Relaxed structures: CaSnO3/Ba0.5Sr0.5TiO3 on Ba0.5Sr0.5TiO3(001)

Each layer is strained to the substrate's lattice, and an alloy is one ordered cell. In a superlattice, the layers' middles were held while the interfaces relaxed.

Bulk CaSnO3, strained in its (001) plane, started from a⁻a⁻c⁺ tilts (CaSnO3), relaxed in r2SCAN:
{"group": "Pnma", "cell": {"a": 5.586, "b": 7.909, "c": 5.586}, "sites": [["Ca", "4c", 0.0484, 0.75, 0.4887], ["O", "4c", 0.0369, 0.25, 0.1023], ["O", "8d", 0.2009, 0.0538, 0.6993], ["Sn", "4a", 0, 0, 0]]}

Bulk CaSnO3, strained in its (001) plane, started from a⁻a⁻c⁻ tilts (CaSnO3), relaxed in r2SCAN:
{"group": "C2/c", "cell": {"a": 9.684, "b": 5.586, "c": 5.586, "beta": 124.51}, "sites": [["Ca", "4e", 0, 0.2494, 0.75], ["O", "4e", 0, 0.3403, 0.25], ["O", "8f", 0.2045, 0.0475, 0.1574], ["Sn", "4d", 0.25, 0.25, 0.5]]}

A superlattice of the two layers (5 Ba, 13 Ca, 72 O, 13 Sn, 6 Sr and 11 Ti atoms), relaxed in r2SCAN:
120
Lattice="5.586 0 0 0 5.586 0 0 0 47.4244" pbc="T T T"
O 4.098 1.213 0.111
O 4.485 4.009 0.192
O 0.12 0.048 1.984
O 2.612 2.798 1.987
Ba 2.791 5.551 1.995
Sr 5.584 2.719 2.062
O 4.193 1.455 3.914
O 4.209 4.197 3.903
Ti 0.006 5.498 3.926
O 1.382 1.438 4.02
Ti 2.769 2.714 3.972
O 1.354 4.185 4.007
O 5.56 0.013 5.934
O 2.821 2.801 5.926
Sr 5.576 2.763 5.95
Ba 2.794 5.569 5.935
Ti 0 0 7.898
O 1.375 1.418 7.898
O 4.211 1.418 7.899
Ti 2.793 2.793 7.898
O 1.375 4.168 7.898
O 4.211 4.168 7.898
O 0 0 9.873
Ba 2.793 0 9.873
Sr 0 2.793 9.873
O 2.793 2.793 9.873
Ti 0 0 11.847
O 1.375 1.418 11.848
O 4.211 1.418 11.847
Ti 2.793 2.793 11.847
O 1.375 4.168 11.848
O 4.211 4.168 11.847
O 0 0 13.822
Ba 2.793 0 13.822
Sr 0 2.793 13.822
O 2.793 2.793 13.822
Ti 0.07 0.012 15.803
O 1.335 1.407 15.772
O 4.176 1.428 15.835
Ti 2.847 2.806 15.806
O 1.33 4.165 15.764
O 4.164 4.161 15.831
Sr 0.026 2.824 17.728
Ba 2.801 0.023 17.773
O 2.659 2.794 17.779
O 0.074 5.56 17.778
O 4.21 1.363 19.614
O 4.266 4.098 19.618
Ti 5.565 0.113 19.768
Ti 2.841 2.908 19.768
O 1.374 1.381 19.904
O 1.501 4.22 19.938
Ca 2.795 0.209 21.589
Sr 0.026 2.922 21.6
O 3.105 2.626 21.667
O 5.192 5.538 21.676
O 1.753 4.511 23.272
O 1.119 1.68 23.394
Sn 2.789 2.788 23.704
Sn 0.046 5.568 23.699
O 4.503 3.898 24.044
O 3.938 1.126 24.064
Ca 2.871 5.333 25.642
O 0.574 0.176 25.684
Ca 5.543 2.511 25.651
O 2.248 3.017 25.678
O 3.917 1.124 27.21
O 4.485 3.912 27.214
Sn 2.807 2.797 27.653
Sn 0.006 5.581 27.654
O 1.125 1.667 28.07
O 1.682 4.456 28.094
Ca 2.73 0.271 29.63
O 3.373 2.583 29.63
Ca 0.073 3.062 29.623
O 5.014 5.379 29.629
O 1.113 1.671 31.181
O 1.68 4.464 31.181
Sn 0 0 31.607
Sn 2.793 2.793 31.607
O 3.906 1.122 32.032
O 4.473 3.915 32.032
O 0.571 0.206 33.584
Ca 5.523 2.523 33.584
O 2.222 2.999 33.584
Ca 2.856 5.316 33.584
O 3.906 1.122 35.136
O 4.473 3.915 35.136
Sn 0 0 35.561
Sn 2.793 2.793 35.561
O 1.113 1.671 35.986
O 1.68 4.464 35.986
Ca 2.73 0.27 37.538
O 3.364 2.587 37.538
Ca 0.063 3.063 37.538
O 5.015 5.38 37.538
O 1.117 1.672 39.081
O 1.679 4.466 39.083
Sn 0.003 0.005 39.512
Sn 2.792 2.798 39.509
O 3.912 1.133 39.943
O 4.47 3.924 39.94
O 0.584 0.22 41.485
Ca 5.512 2.53 41.493
O 2.21 3.007 41.479
Ca 2.869 5.322 41.492
O 3.911 1.131 43.045
O 4.465 3.937 43.03
Sn 2.78 2.8 43.442
Sn 0.015 0.005 43.456
O 1.105 1.688 43.907
O 1.693 4.484 43.889
O 3.332 2.635 45.395
Ca 2.752 0.251 45.471
Ca 0.058 3.033 45.53
O 5.115 5.429 45.456
O 1.226 1.539 47.122
O 1.581 4.42 47.071
Ti 5.534 0.028 47.331
Sn 2.828 2.835 47.361
